Relaxed crystal structures

Pt2ZnAl (Fm-3m), relaxed in r2SCAN:
{"group": "Fm-3m", "cell": {"a": 6.11}, "sites": [["Al", "4a", 0, 0, 0], ["Zn", "4b", 0.5, 0.5, 0.5], ["Pt", "8c", 0.25, 0.25, 0.25]]}

LuPt2Cd (Fm-3m), relaxed in r2SCAN:
{"group": "Fm-3m", "cell": {"a": 6.653}, "sites": [["Lu", "4a", 0, 0, 0], ["Cd", "4b", 0.5, 0.5, 0.5], ["Pt", "8c", 0.25, 0.25, 0.25]]}

ScPt2Cd (Fm-3m), relaxed in r2SCAN:
{"group": "Fm-3m", "cell": {"a": 6.518}, "sites": [["Sc", "4a", 0, 0, 0], ["Cd", "4b", 0.5, 0.5, 0.5], ["Pt", "8c", 0.25, 0.25, 0.25]]}

Ti2OsPt3Zn2 (R3m), relaxed in r2SCAN:
{"group": "R3m", "cell": {"a": 4.36, "c": 21.354}, "sites": [["Ti", "3a", 0, 0, 0.003], ["Os", "3a", 0, 0, 0.1256], ["Zn", "3a", 0, 0, 0.2507], ["Pt", "3a", 0, 0, 0.3779], ["Ti", "3a", 0, 0, 0.4996], ["Pt", "3a", 0, 0, 0.6244], ["Zn", "3a", 0, 0, 0.7504], ["Pt", "3a", 0, 0, 0.8744]]}

Sc2OsPt3Zn2 (R3m), relaxed in r2SCAN:
{"group": "R3m", "cell": {"a": 4.444, "c": 21.708}, "sites": [["Sc", "3a", 0, 0, 0.003], ["Os", "3a", 0, 0, 0.1269], ["Zn", "3a", 0, 0, 0.2505], ["Pt", "3a", 0, 0, 0.3779], ["Sc", "3a", 0, 0, 0.5018], ["Pt", "3a", 0, 0, 0.6279], ["Zn", "3a", 0, 0, 0.7533], ["Pt", "3a", 0, 0, 0.8761]]}

Pt2ZnAl (I4/mmm), relaxed in r2SCAN:
{"group": "I4/mmm", "cell": {"a": 4.006, "c": 7.079}, "sites": [["Al", "2a", 0, 0, 0], ["Zn", "2b", 0, 0, 0.5], ["Pt", "4d", 0, 0.5, 0.25]]}

LuPt2Cd (I4/mmm), relaxed in r2SCAN:
{"group": "I4/mmm", "cell": {"a": 4.308, "c": 7.773}, "sites": [["Lu", "2a", 0, 0, 0], ["Cd", "2b", 0, 0, 0.5], ["Pt", "4d", 0, 0.5, 0.25]]}
